Relaxed crystal structures

Ba2Fe5O10 (P1), relaxed in r2SCAN+U:
{"group": "P1", "cell": {"a": 5.235, "b": 5.178, "c": 10.385, "alpha": 88.6, "beta": 90.07, "gamma": 120.27}, "sites": [["Ba", "1a", 0.507, 0.438, 0.1636], ["Ba", "1a", 0.157, 0.7355, 0.8046], ["Fe", "1a", -0.0725, 0.0854, -0.0159], ["Fe", "1a", 0.8094, 0.0911, 0.3248], ["Fe", "1a", 0.7977, 1.0724, 0.6434], ["Fe", "1a", 0.1394, 0.7499, 0.4702], ["Fe", "1a", 0.472, 0.416, 0.498], ["O", "1a", 0.7738, 0.1127, 0.1425], ["O", "1a", 0.7462, 1.0583, 0.8256], ["O", "1a", 0.0019, 0.8075, 0.032], ["O", "1a", 0.2793, 0.36, 0.9356], ["O", "1a", 0.1571, 0.0946, 0.3735], ["O", "1a", 0.8008, 0.4291, 0.3791], ["O", "1a", 0.4668, 0.7347, 0.3769], ["O", "1a", 0.4506, 1.0642, 0.5886], ["O", "1a", 0.8115, 0.7327, 0.594], ["O", "1a", 0.1447, 0.4225, 0.5922]]}

Fe2O3 (P-1), relaxed in r2SCAN+U:
{"group": "P-1", "cell": {"a": 5.106, "b": 5.863, "c": 7.871, "alpha": 99.92, "beta": 101.16, "gamma": 73.08}, "sites": [["Fe", "2i", 0.1212, 0.2608, 0.1268], ["Fe", "2i", 0.4965, 0.6733, 0.1488], ["Fe", "2i", -0.0235, 0.8447, 0.3222], ["Fe", "1h", 0.5, 0.5, 0.5], ["Fe", "1f", 0.5, 0, 0.5], ["O", "2i", 0.258, 0.5198, 0.2652], ["O", "2i", 0.2481, 0.9946, 0.2538], ["O", "2i", 0.7385, 0.3544, 0.0734], ["O", "2i", 0.2386, 0.1771, 0.9085], ["O", "2i", 0.7132, 0.685, 0.3991], ["O", "2i", 0.7566, 0.1621, 0.4413]]}
